Relaxed point defects in Rb2GePtTe4 (I4/mcm)

Each is one defect in a periodic cell, named by the atoms that it adds and removes. Nearby atoms may have rearranged, and its site needn't be the most stable one. Unless it was free, the lattice is the bulk crystal's, which may come from another functional.

Te in place of one Rb atom (Ge6Pt6Rb11Te25, charge -3), relaxed in r2SCAN:
48
Lattice="4.329 4.329 7.4931 -8.6581 8.6581 0 -12.9871 -4.329 7.4931" pbc="T T T"
Te -7.695 6.038 1.577
Te -11.406 7.669 1.667
Te -1.414 3.112 1.843
Rb -8.595 8.856 3.615
Ge -4.426 -0.258 3.68
Rb -4.541 4.188 3.746
Ge -8.275 4.253 3.69
Ge -0.226 4.407 3.733
Rb -12.788 4.563 3.673
Ge -4.211 8.462 3.685
Rb -8.698 -0.036 3.804
Te -3.132 1.174 5.521
Te 1.201 3.213 5.525
Te -9.757 5.57 5.518
Te -5.636 7.235 5.517
Te -9.874 -3.134 5.638
Te -11.692 1.369 5.601
Te -1.526 5.696 5.613
Te -14.467 7.317 5.752
Te -7.427 2.752 5.855
Pt -4.356 8.599 7.398
Rb -8.518 8.767 7.415
Pt -13.038 0.104 7.501
Pt -17.161 4.22 7.471
Rb -4.436 4.238 7.521
Rb -12.877 4.421 7.462
Pt -0.089 4.446 7.453
Pt -13.009 8.609 7.528
Rb -0.208 8.661 7.515
Rb -8.78 -0.086 7.644
Pt -8.668 4.305 7.577
Te -4.439 12.626 7.605
Te -2.959 1.287 9.342
Te -15.908 2.821 9.319
Te -18.47 5.478 9.382
Te -1.442 5.597 9.434
Te -9.929 5.774 9.394
Te -5.586 7.351 9.406
Te -11.747 1.345 9.45
Te -7.448 2.989 9.51
Te -14.287 7.375 9.479
Rb -12.974 4.335 11.229
Ge -12.875 8.669 11.249
Ge -8.722 4.417 11.275
Rb -8.647 -0.042 11.549
Te -16.02 5.526 12.979
Te -11.526 7.316 13.022
Te -9.991 3.109 13.121

Te in place of one Rb atom (Ge6Pt6Rb11Te25, charge -2, atomic moments summing to 0.6 μB), relaxed in r2SCAN:
48
Lattice="4.329 4.329 7.4931 -8.6581 8.6581 0 -12.9871 -4.329 7.4931" pbc="T T T"
Te -7.528 5.92 1.526
Te -1.342 3.086 1.855
Te -11.626 7.591 1.879
Rb -8.618 8.865 3.63
Ge -4.517 -0.087 3.739
Rb -4.452 4.245 3.714
Ge -8.51 4.36 3.696
Rb -12.886 4.495 3.709
Ge -4.211 8.439 3.661
Rb -8.737 -0.026 3.792
Ge -0.14 4.363 3.766
Te -5.648 7.237 5.505
Te -9.867 -3.113 5.636
Te -3.149 1.243 5.552
Te -11.679 1.371 5.598
Te 1.287 3.224 5.627
Te -9.879 5.657 5.563
Te -1.469 5.673 5.613
Te -7.435 2.901 5.709
Te -14.456 7.347 5.71
Pt -4.321 8.552 7.386
Rb -0.069 8.613 7.444
Rb -8.547 8.807 7.435
Pt -4.385 -0.015 7.518
Pt -12.996 0.086 7.501
Pt -17.159 4.219 7.452
Rb -4.436 4.277 7.504
Rb -12.926 4.393 7.482
Pt -8.67 4.353 7.529
Pt -0.111 4.422 7.506
Rb -8.744 -0.043 7.624
Te -4.412 12.408 7.692
Te -2.995 1.297 9.343
Te -15.911 2.808 9.296
Te -18.456 5.478 9.371
Te -1.495 5.649 9.412
Te -9.929 5.756 9.386
Te -5.628 7.374 9.378
Te -11.7 1.309 9.459
Te -7.433 3.023 9.451
Te -14.29 7.373 9.467
Rb -12.932 4.299 11.204
Ge -8.701 4.408 11.267
Ge -12.893 8.667 11.25
Rb -8.601 -0.08 11.575
Te -15.963 5.445 12.944
Te -11.539 7.3 13.005
Te -9.933 3.072 13.121

Te in place of one Ge atom (Ge5Pt6Rb12Te25, charge +2), loosely relaxed in r2SCAN:
48
Lattice="4.329 4.329 7.4931 -8.6581 8.6581 0 -12.9871 -4.329 7.4931" pbc="T T T"
Te -1.344 2.999 1.753
Te -7.362 5.615 1.906
Te -11.648 7.4 1.948
Te -5.603 1.337 1.966
Ge -8.678 4.299 3.724
Ge -4.294 0.034 3.816
Rb -4.373 4.359 3.781
Rb -8.622 8.609 3.783
Ge -4.335 8.654 3.771
Te -11.72 1.261 5.521
Te -9.936 -3.005 5.603
Te -2.962 1.343 5.614
Te -7.397 3.005 5.58
Te -16 3.054 5.606
Te -9.978 5.579 5.579
Te -5.632 7.346 5.617
Te -14.26 7.389 5.62
Te -1.337 5.671 5.779
Te 1.373 2.969 5.852
Pt -13.033 -0.042 7.393
Rb -13.066 4.437 7.441
Rb -8.567 -0.064 7.451
Pt -4.284 0.044 7.499
Rb -17.362 0.165 7.499
Rb -21.461 4.291 7.51
Pt -17.309 4.346 7.493
Pt -8.717 4.268 7.483
Rb -4.444 4.266 7.528
Rb -8.703 8.52 7.538
Pt -4.329 8.641 7.503
Pt 0.029 4.378 7.577
Te -11.663 1.366 9.096
Te -2.994 1.329 9.4
Te -7.405 2.969 9.367
Te -16.017 3.052 9.406
Te -18.595 5.642 9.415
Te -10.03 5.573 9.365
Te -5.643 7.324 9.373
Te -14.243 7.417 9.387
Te -12.911 0.018 11.245
Rb -8.584 -0.023 11.238
Ge -8.706 4.283 11.175
Rb -4.336 4.308 11.231
Rb -13.018 4.404 11.226
Rb -8.678 8.649 11.227
Ge -12.953 8.695 11.251
Te -10.013 2.968 13.02
Te -16.021 5.621 13.107

Te in place of one Ge atom (Ge5Pt6Rb12Te25, charge +1, atomic moments summing to 0.7 μB), loosely relaxed in r2SCAN:
48
Lattice="4.329 4.329 7.4931 -8.6581 8.6581 0 -12.9871 -4.329 7.4931" pbc="T T T"
Te -1.315 3.036 1.784
Te -7.367 5.616 1.902
Te -5.62 1.349 1.97
Te -11.644 7.381 1.988
Ge -8.675 4.306 3.731
Ge -4.292 0.056 3.817
Rb -4.336 4.357 3.777
Rb -8.632 8.641 3.79
Ge -4.336 8.652 3.753
Te -11.731 1.26 5.486
Te -2.98 1.348 5.642
Te -7.374 3.005 5.571
Te -16.012 3.055 5.608
Te -9.986 5.594 5.572
Te -5.626 7.345 5.606
Te -14.254 7.401 5.62
Te -1.364 5.631 5.804
Te 1.367 2.879 5.907
Pt -13.033 -0.029 7.357
Rb -13.054 4.431 7.441
Rb -8.583 -0.05 7.453
Pt -4.294 0.035 7.525
Rb -17.347 0.106 7.495
Rb -21.525 4.308 7.509
Pt -17.312 4.347 7.508
Pt -8.689 4.291 7.46
Rb -4.428 4.282 7.537
Rb -8.705 8.53 7.543
Pt -4.33 8.648 7.491
Pt 0.016 4.337 7.628
Te -11.619 1.448 8.997
Te -7.391 2.976 9.349
Te -2.995 1.332 9.414
Te -16.008 3.04 9.4
Te -18.617 5.646 9.411
Te -10.011 5.578 9.351
Te -5.64 7.339 9.376
Te -14.263 7.39 9.403
Rb -8.637 -0.025 11.231
Ge -8.714 4.261 11.164
Rb -4.338 4.315 11.232
Rb -13.012 4.358 11.221
Rb -8.674 8.649 11.228
Ge -12.966 8.686 11.248
Te -12.826 0.062 11.255
Te -10.03 2.954 13.015
Te -5.613 1.315 13.098
Te -16.021 5.618 13.088

Rb in place of one Te atom (Ge6Pt6Rb13Te23, charge +1), loosely relaxed in r2SCAN:
48
Lattice="4.329 4.329 7.4931 -8.6581 8.6581 0 -12.9871 -4.329 7.4931" pbc="T T T"
Rb -4.366 4.368 0.013
Te -1.806 2.525 1.997
Te -7.459 5.525 1.991
Ge -4.303 0.025 3.456
Rb -8.55 0.082 3.724
Rb -4.473 4.296 3.734
Rb -12.901 4.44 3.712
Rb -8.686 8.498 3.737
Ge -4.358 8.621 3.799
Ge -8.715 4.265 3.918
Te 1.286 3.085 5.098
Te -1.236 5.612 5.091
Te -3.023 1.305 5.4
Te -14.214 7.43 5.41
Te -9.857 -2.967 5.561
Te -15.946 3.126 5.56
Te -5.682 7.299 5.636
Te -7.405 3.008 5.821
Te -9.973 5.572 5.821
Te -11.795 1.189 6.303
Pt 0.002 4.332 7.05
Pt -4.272 0.053 7.336
Rb -8.397 -0.168 7.432
Rb -4.286 4.33 7.392
Rb -13.144 4.602 7.425
Rb -8.651 8.694 7.395
Rb -21.593 4.295 7.505
Pt -17.249 4.389 7.483
Pt -4.418 8.564 7.589
Pt -8.656 4.324 7.754
Pt -13.255 -0.275 7.967
Te -1.296 5.584 9.04
Te -7.398 11.697 9.037
Te -2.954 1.382 9.227
Te -14.182 7.469 9.326
Te -16.007 3.049 9.396
Te -18.59 5.629 9.398
Te -5.685 7.304 9.519
Rb -10.878 2.125 9.675
Te -7.324 3.077 9.677
Te -9.905 5.66 9.674
Ge -13.154 -0.176 10.556
Ge -12.856 8.786 11.159
Rb -8.373 -0.177 11.361
Rb -13.159 4.626 11.361
Ge -8.577 4.408 11.624
Te -16.093 5.55 13.23
Te -10.002 2.982 13.268

Rb in place of one Te atom (Ge6Pt6Rb13Te23, charge -1), loosely relaxed in r2SCAN:
48
Lattice="4.329 4.329 7.4931 -8.6581 8.6581 0 -12.9871 -4.329 7.4931" pbc="T T T"
Rb -0.192 0.237 0.078
Rb -4.087 4.143 0.081
Te -7.349 5.63 1.873
Te -5.653 1.315 1.99
Te -1.102 3.231 2.016
Te -11.665 7.33 1.997
Ge -8.67 4.315 3.688
Ge -4.301 0.027 3.782
Rb -4.193 4.318 3.757
Rb -8.669 8.795 3.754
Te -7.364 3.012 5.544
Te -9.97 5.614 5.549
Te -9.977 -3.039 5.635
Te -11.781 1.222 5.593
Te -14.289 7.352 5.579
Te -5.623 7.362 5.574
Te -3.042 1.284 5.689
Te 1.265 2.993 5.725
Te -1.327 5.589 5.731
Pt -13.196 -0.177 7.264
Rb -8.444 -0.188 7.404
Pt -8.699 4.278 7.423
Rb -13.182 4.528 7.401
Pt -17.276 4.355 7.516
Rb -4.317 4.358 7.487
Pt -13.024 8.62 7.545
Pt -4.349 8.637 7.508
Rb -8.641 8.675 7.493
Pt -0.01 4.308 7.629
Rb -10.972 1.997 8.951
Te -7.378 2.925 9.297
Te -10.068 5.592 9.29
Te -3.05 1.286 9.413
Te -15.979 3.037 9.403
Te -18.598 5.667 9.391
Te -5.672 7.317 9.364
Te -14.302 7.334 9.475
Ge -8.712 4.273 11.182
Rb -4.435 4.324 11.204
Rb -8.671 8.556 11.202
Ge -12.655 0.327 11.299
Ge -17.279 4.365 11.259
Ge -12.984 8.659 11.29
Rb -8.635 -0.147 11.387
Rb -13.128 4.335 11.379
Te -10.157 2.82 12.759
Te -11.685 7.331 13.117
Te -16.002 5.626 13.165

Rb in place of one Te atom (Ge6Pt6Rb13Te23, charge -3), relaxed in r2SCAN:
48
Lattice="4.329 4.329 7.4931 -8.6581 8.6581 0 -12.9871 -4.329 7.4931" pbc="T T T"
Rb -0.15 0.216 0.074
Te -7.316 5.649 1.789
Te -5.643 1.341 1.982
Te -1.127 3.146 2.027
Te -11.669 7.332 2.016
Ge -8.659 4.301 3.664
Rb -4.219 4.388 3.737
Ge -4.295 0.059 3.794
Rb -8.601 8.727 3.756
Te -11.818 1.171 5.617
Te -7.362 2.928 5.556
Te -10.04 5.583 5.558
Te -5.658 7.295 5.608
Te -14.311 7.388 5.578
Te -10.032 -2.962 5.68
Te -2.997 1.315 5.682
Te -15.997 3.016 5.67
Te -1.304 5.579 5.723
Te 1.268 2.929 5.779
Pt -13.179 -0.298 7.273
Rb -8.495 -0.19 7.394
Pt -8.745 4.212 7.409
Rb -13.201 4.578 7.382
Pt -4.357 0.005 7.519
Rb -4.369 4.331 7.472
Pt -17.269 4.426 7.501
Rb -8.659 8.568 7.484
Pt -4.364 8.6 7.518
Rb -17.048 -0.132 7.557
Pt -0.001 4.309 7.637
Rb -11.066 1.959 8.989
Te -7.428 2.859 9.276
Te -15.924 3.027 9.314
Te -10.115 5.53 9.265
Te -18.671 5.753 9.326
Te -5.716 7.262 9.331
Te -3.005 1.322 9.37
Te -14.317 7.372 9.436
Ge -8.753 4.222 11.189
Rb -4.468 4.308 11.189
Rb -8.683 8.502 11.204
Ge -12.652 0.223 11.317
Ge -17.255 4.415 11.273
Ge -12.99 8.709 11.307
Rb -8.622 -0.202 11.414
Rb -13.188 4.402 11.391
Te -10.25 2.764 12.731
Te -15.922 5.697 13.324

Rb in place of one Pt atom (Ge6Pt5Rb13Te24, charge -1), relaxed in r2SCAN:
48
Lattice="4.329 4.329 7.4931 -8.6581 8.6581 0 -12.9871 -4.329 7.4931" pbc="T T T"
Rb -4.194 4.224 0.031
Te -5.674 1.318 1.924
Te -7.314 5.663 1.894
Te -11.766 7.365 1.909
Te -1.605 2.751 2.334
Ge -8.659 4.354 3.724
Ge -4.372 0.017 3.777
Rb -4.382 4.391 3.802
Rb -8.652 8.607 3.803
Te -11.42 1.596 5.169
Te -7.329 3.08 5.574
Te 1.205 3.065 5.575
Te -9.965 5.651 5.577
Te -1.363 5.664 5.617
Te -14.33 7.313 5.6
Te -5.596 7.424 5.615
Te -3.095 1.277 5.663
Rb -12.028 -0.97 7.493
Rb -8.505 0.22 7.489
Rb -12.887 4.235 7.459
Pt -17.305 4.315 7.502
Pt -8.658 4.359 7.476
Rb -4.341 4.352 7.499
Pt -0.063 4.354 7.5
Pt -13.073 8.611 7.508
Rb -8.683 8.672 7.484
Pt -4.28 8.738 7.478
Rb -4.56 12.828 7.491
Te -5.601 7.422 9.33
Te -3.087 1.271 9.361
Te -15.987 3.026 9.382
Te -7.368 3.103 9.407
Te -18.598 5.605 9.4
Te -9.962 5.655 9.37
Te -14.361 7.299 9.424
Te -11.711 1.534 9.62
Ge -13.098 0.039 11.169
Rb -8.769 0.083 11.218
Rb -4.289 4.308 11.192
Ge -12.997 8.6 11.212
Rb -8.699 8.71 11.176
Ge -17.26 4.344 11.251
Rb -13.031 4.39 11.251
Ge -8.677 4.401 11.316
Te -10.178 2.996 12.846
Te -15.967 5.7 13.049
Te -5.607 1.251 13.076
Te -11.679 7.358 13.099

Pt in place of one Te atom (Ge6Pt7Rb12Te23, charge -2), loosely relaxed in r2SCAN:
48
Lattice="4.329 4.329 7.4931 -8.6581 8.6581 0 -12.9871 -4.329 7.4931" pbc="T T T"
Te -7.28 5.693 1.78
Te -11.747 7.285 1.93
Te -1.386 2.928 2.111
Ge -8.593 4.376 3.622
Rb -4.313 4.341 3.73
Rb -8.648 8.655 3.736
Ge -4.368 -0.029 3.75
Te -7.333 3.035 5.467
Te -9.921 5.634 5.477
Te -5.58 7.395 5.535
Te -3.079 1.236 5.636
Te 1.242 2.985 5.63
Te -1.333 5.577 5.625
Te -14.345 7.326 5.577
Te -11.469 1.549 6.714
Pt -8.658 4.297 7.363
Pt -4.267 8.714 7.401
Rb -8.475 -0.069 7.543
Pt -17.311 4.334 7.476
Rb -4.387 4.274 7.489
Pt -0.057 4.275 7.529
Rb -13.065 4.578 7.538
Pt -13.059 8.603 7.522
Rb -8.71 8.587 7.499
Pt -13.154 -0.165 7.643
Pt -11.766 1.231 9.349
Te -7.395 2.948 9.258
Te -15.988 3.024 9.348
Te -10.022 5.545 9.258
Te -18.634 5.644 9.349
Te -5.581 7.397 9.274
Te -3.056 1.263 9.391
Te -1.377 5.581 9.418
Te -14.348 7.326 9.47
Rb -8.897 0.116 11.168
Ge -12.819 0.159 11.15
Rb -12.868 4.096 11.16
Ge -17.278 4.366 11.173
Ge -8.3 4.661 11.18
Rb -4.591 4.394 11.305
Rb -8.576 8.368 11.315
Ge -13.006 8.643 11.251
Te -9.778 3.198 12.919
Te -15.964 5.683 12.99
Te -5.66 1.281 13.083
Te -11.702 7.333 13.079
Rb -8.847 0.185 14.938
Rb -12.795 4.15 14.939

Pt in place of one Te atom (Ge6Pt7Rb12Te23, charge -1, atomic moments summing to 0.6 μB), relaxed in r2SCAN:
48
Lattice="4.329 4.329 7.4931 -8.6581 8.6581 0 -12.9871 -4.329 7.4931" pbc="T T T"
Te -7.308 5.668 1.856
Te -1.396 2.904 2.113
Ge -4.347 -0.008 3.714
Ge -8.604 4.361 3.714
Rb -8.78 0.054 3.804
Rb -12.934 4.198 3.803
Rb -4.325 4.349 3.76
Rb -8.643 8.644 3.763
Te 1.299 3.056 5.542
Te -1.26 5.639 5.534
Te -3.061 1.258 5.607
Te -7.321 3.035 5.566
Te -9.922 5.626 5.581
Te -14.321 7.347 5.559
Te -5.59 7.38 5.585
Te -11.656 1.375 6.37
Pt -0.001 4.335 7.443
Rb -8.557 -0.021 7.544
Pt -17.312 4.331 7.473
Pt -8.616 4.327 7.467
Rb -4.293 4.332 7.477
Rb -13.038 4.487 7.523
Pt -13.038 8.625 7.492
Rb -8.659 8.68 7.484
Pt -4.286 8.69 7.467
Pt -13.243 -0.252 7.579
Pt -11.811 1.185 9.175
Te -3.05 1.278 9.374
Te -16.01 3.029 9.365
Te -7.349 3.006 9.372
Te -18.619 5.624 9.371
Te -9.957 5.599 9.355
Te -1.325 5.614 9.361
Te -14.334 7.35 9.427
Te -5.589 7.388 9.362
Te -7.391 11.664 9.362
Ge -12.806 0.172 11.048
Rb -8.781 0.044 11.169
Rb -12.93 4.201 11.154
Ge -17.285 4.351 11.221
Ge -13 8.653 11.238
Ge -8.511 4.458 11.305
Te -9.972 3.008 12.966
Te -5.648 1.294 13.079
Te -15.976 5.658 13.057
Te -11.691 7.344 13.072
Rb -8.746 0.098 14.974
Rb -12.879 4.24 14.971

Pt in place of one Rb atom (Ge6Pt7Rb11Te24, charge +1), loosely relaxed in r2SCAN:
48
Lattice="4.329 4.329 7.4931 -8.6581 8.6581 0 -12.9871 -4.329 7.4931" pbc="T T T"
Rb -0.034 0.295 0.258
Te -5.752 1.449 1.875
Te -1.321 3.237 1.899
Te -8.122 5.98 2.292
Ge -4.661 -0.134 3.617
Rb -4.294 4.403 3.749
Pt -10.049 7.278 3.737
Ge -8.767 3.988 3.865
Ge -4.304 8.755 3.851
Te -2.704 0.535 5.206
Te -9.886 -3.023 5.592
Te -11.596 1.369 5.584
Te -15.962 3.07 5.584
Te 1.293 3.214 5.616
Te -10 5.43 5.634
Te -1.301 5.783 5.574
Te -14.411 7.246 5.591
Te -7.233 2.914 5.661
Te -5.473 7.339 5.699
Rb -8.452 8.591 7.177
Pt -12.802 8.401 7.338
Rb -17.35 0.203 7.505
Pt -12.95 0.159 7.507
Rb -4.178 4.201 7.463
Rb -13.055 4.298 7.532
Pt -17.238 4.376 7.518
Pt -8.477 4.377 7.511
Pt 0.03 4.565 7.482
Rb -8.712 -0.012 7.553
Pt -4.528 8.82 7.666
Te -11.55 9.813 9.196
Te -14.243 7.418 9.329
Te -7.555 11.66 9.305
Te -11.626 1.424 9.415
Te -7.283 3.032 9.425
Te -18.566 5.647 9.427
Te -9.842 5.651 9.358
Te -5.663 7.171 9.393
Te -15.996 3.11 9.482
Ge -12.968 0.137 11.229
Rb -4.32 4.231 11.236
Rb -8.656 8.61 11.162
Ge -12.913 8.692 11.189
Rb -8.657 0.061 11.337
Ge -8.59 4.375 11.262
Rb -12.963 4.45 11.268
Te -9.931 3.166 13.133
Te -16.152 5.791 13.304

Pt in place of one Ge atom (Ge5Pt7Rb12Te24, charge -2), loosely relaxed in r2SCAN:
48
Lattice="4.329 4.329 7.4931 -8.6581 8.6581 0 -12.9871 -4.329 7.4931" pbc="T T T"
Te -7.24 5.601 1.823
Te -5.556 1.484 2.141
Te -11.823 7.285 2.1
Ge -8.54 4.301 3.66
Rb -3.569 4.29 3.78
Rb -8.704 8.659 3.756
Ge -4.41 -0.009 3.924
Te -11.663 1.464 5.363
Te -7.207 3.069 5.526
Te -9.909 5.572 5.479
Te -5.528 7.279 5.556
Te -0.84 5.874 5.733
Te -14.477 7.356 5.704
Te -3.034 1.141 5.807
Te 0.771 2.862 5.769
Pt -12.865 0.078 7.27
Pt -8.591 4.321 7.385
Rb -13.002 4.467 7.439
Rb -4.689 12.712 7.417
Rb -8.971 0.131 7.536
Pt -17.388 4.338 7.493
Rb -3.937 4.457 7.466
Rb -8.571 8.486 7.526
Pt -4.26 8.625 7.454
Rb -16.944 -0.001 7.634
Pt -13.159 8.593 7.629
Pt -0.047 4.384 7.738
Te -13.702 -1.45 9.209
Te -12.048 1.549 9.278
Te -7.271 3.018 9.263
Te -15.957 3.115 9.345
Te -9.956 5.595 9.265
Te -5.562 7.321 9.349
Te -18.734 5.534 9.394
Te -3.156 1.243 9.474
Te -14.533 7.362 9.521
Ge -8.58 4.34 11.089
Rb -9.252 -0.081 11.235
Pt -12.957 0.036 11.24
Ge -17.296 4.335 11.21
Rb -4.352 4.317 11.239
Rb -12.935 4.359 11.249
Rb -8.783 8.652 11.223
Ge -13.175 8.66 11.321
Te -9.841 3.048 12.935
Te -15.997 5.642 13.049
Te -11.748 7.385 13.086
Te -5.835 1.281 13.153

Pt in place of one Ge atom (Ge5Pt7Rb12Te24, charge -1, atomic moments summing to 0.6 μB), relaxed in r2SCAN:
48
Lattice="4.329 4.329 7.4931 -8.6581 8.6581 0 -12.9871 -4.329 7.4931" pbc="T T T"
Te -7.273 5.608 1.834
Te -5.583 1.42 2.138
Te -11.747 7.319 2.114
Ge -8.562 4.303 3.673
Rb -3.881 4.332 3.79
Rb -8.682 8.74 3.772
Ge -4.384 -0.017 3.938
Te -11.652 1.413 5.362
Te -7.228 3.042 5.52
Te -9.9 5.587 5.498
Te -5.585 7.316 5.566
Te -1 5.72 5.749
Te -14.423 7.316 5.705
Te -3.039 1.206 5.788
Te 0.992 3.017 5.765
Pt -12.896 0.073 7.249
Pt -8.597 4.298 7.389
Rb -12.999 4.368 7.445
Pt -4.279 8.638 7.446
Rb -8.857 0.088 7.491
Pt -17.383 4.341 7.491
Rb -4.095 4.412 7.499
Rb -8.599 8.582 7.524
Rb -4.508 12.835 7.461
Rb -17.123 -0.012 7.563
Pt -13.112 8.591 7.609
Pt -0.006 4.38 7.766
Te -13.927 -1.289 9.227
Te -11.909 1.394 9.284
Te -7.296 2.984 9.277
Te -9.963 5.586 9.252
Te -5.578 7.34 9.348
Te -16.005 3.092 9.356
Te -18.687 5.597 9.392
Te -3.127 1.233 9.467
Te -14.453 7.326 9.494
Ge -8.605 4.329 11.08
Rb -8.976 -0.033 11.228
Ge -17.319 4.34 11.221
Rb -12.961 4.299 11.231
Rb -4.342 4.295 11.243
Rb -8.757 8.652 11.214
Pt -12.967 0.039 11.251
Ge -13.134 8.639 11.308
Te -9.888 3.051 12.937
Te -15.994 5.636 13.048
Te -5.781 1.292 13.13
Te -11.753 7.359 13.098

Ge in place of one Te atom (Ge7Pt6Rb12Te23, charge -2), loosely relaxed in r2SCAN:
48
Lattice="4.329 4.329 7.4931 -8.6581 8.6581 0 -12.9871 -4.329 7.4931" pbc="T T T"
Te -5.52 1.308 1.875
Te -7.316 5.652 1.929
Te -11.613 7.251 1.933
Te -1.428 2.88 1.985
Ge -4.225 -0.013 3.716
Rb -8.587 0.126 3.741
Rb -4.242 4.482 3.731
Ge -8.646 4.384 3.785
Rb -8.497 8.616 3.763
Ge -4.663 8.856 3.867
Te -1.099 5.484 5.523
Te -2.944 1.304 5.567
Te -7.281 3.127 5.621
Te -10.03 5.617 5.632
Te -14.171 7.362 5.594
Te -11.839 1.16 5.702
Te 1.363 2.84 5.672
Te -16.188 3.253 5.738
Te -5.607 7.161 5.827
Rb -8.358 0.14 7.39
Pt -17.51 4.752 7.444
Rb -12.983 -4.247 7.466
Pt -13.182 -0.313 7.473
Pt -4.243 0.043 7.489
Rb -17.218 0.056 7.504
Rb -13.028 4.194 7.549
Pt 0.095 4.231 7.513
Pt -8.671 4.349 7.511
Rb -4.165 4.311 7.511
Rb -8.612 8.543 7.528
Pt -4.312 8.63 7.611
Ge -11.428 0.327 8.931
Te -10.261 -2.417 9.209
Te -16.233 3.324 9.349
Te -2.953 1.365 9.386
Te -7.327 3.099 9.404
Te -10.053 5.568 9.399
Te -14.234 7.41 9.375
Te -5.611 7.337 9.48
Ge -12.74 -0.187 11.125
Ge -13.032 8.812 11.235
Rb -8.626 -0.017 11.257
Ge -8.77 4.253 11.269
Rb -13.213 4.358 11.26
Rb -8.706 8.546 11.284
Te -10.278 2.851 12.815
Te -5.726 1.604 12.955
Te -15.977 5.599 13.209

Ge in place of one Rb atom (Ge7Pt6Rb11Te24, charge +1), relaxed in r2SCAN:
48
Lattice="4.329 4.329 7.4931 -8.6581 8.6581 0 -12.9871 -4.329 7.4931" pbc="T T T"
Te -1.183 3.15 1.83
Te -5.607 1.314 1.899
Te -7.352 5.599 1.897
Rb -8.711 8.723 3.447
Rb -13.009 4.375 3.741
Rb -8.613 -0.031 3.766
Ge -4.347 -0.004 3.781
Ge -8.693 4.287 3.762
Rb -4.244 4.322 3.756
Te -9.95 5.656 5.546
Te -5.705 7.364 5.548
Te -2.992 1.285 5.573
Te -11.574 1.418 5.554
Te -7.333 3.047 5.58
Te 1.227 2.986 5.624
Te -15.973 3.078 5.606
Te -1.242 5.705 5.592
Te -14.283 7.361 5.631
Te -9.91 -3.013 5.653
Rb -8.752 8.614 7.42
Ge -5.028 11.129 7.41
Pt -4.305 0.019 7.497
Rb -17.221 0.063 7.485
Pt -12.859 0.152 7.478
Rb -4.281 4.262 7.481
Pt -0.016 4.349 7.482
Pt -17.257 4.352 7.523
Rb -12.976 4.358 7.51
Pt -8.634 4.374 7.465
Pt -4.465 8.705 7.476
Rb -8.625 0.031 7.565
Te -7.425 11.642 9.322
Te -2.997 1.33 9.376
Te -11.571 1.433 9.404
Te -15.978 3.055 9.442
Te -7.337 3.088 9.378
Te -18.628 5.666 9.353
Te -9.924 5.671 9.361
Te -5.683 7.332 9.374
Te -14.274 7.424 9.429
Ge -12.931 0.125 11.175
Ge -17.383 4.356 11.177
Rb -12.901 4.398 11.246
Ge -8.594 4.428 11.238
Ge -12.953 8.726 11.262
Rb -8.65 0.106 11.472
Te -9.85 3.159 13.125
Te -16.042 5.666 13.062
